Relaxed crystal structures

Cs2MgH4 (Pnma), relaxed in r2SCAN+rVV10:
{"group": "Pnma", "cell": {"a": 8.542, "b": 6.474, "c": 11.392}, "sites": [["Cs", "4c", 0.0154, 0.25, 0.1939], ["Cs", "4c", 0.3426, 0.25, 0.9063], ["Mg", "4c", 0.2653, 0.25, 0.5812], ["H", "4c", 0.1912, 0.25, 0.4289], ["H", "4c", 0.4807, 0.25, 0.5924], ["H", "8d", 0.1852, 0.0174, 0.6516]]}

Cs3MgH5 (I4/mcm), relaxed in r2SCAN+rVV10:
{"group": "I4/mcm", "cell": {"a": 8.208, "c": 12.65}, "sites": [["Cs", "4a", 0, 0, 0.25], ["Cs", "8h", 0.1783, 0.6783, 0], ["Mg", "4b", 0, 0.5, 0.25], ["H", "4c", 0, 0, 0], ["H", "16l", 0.1273, 0.6273, 0.3377]]}
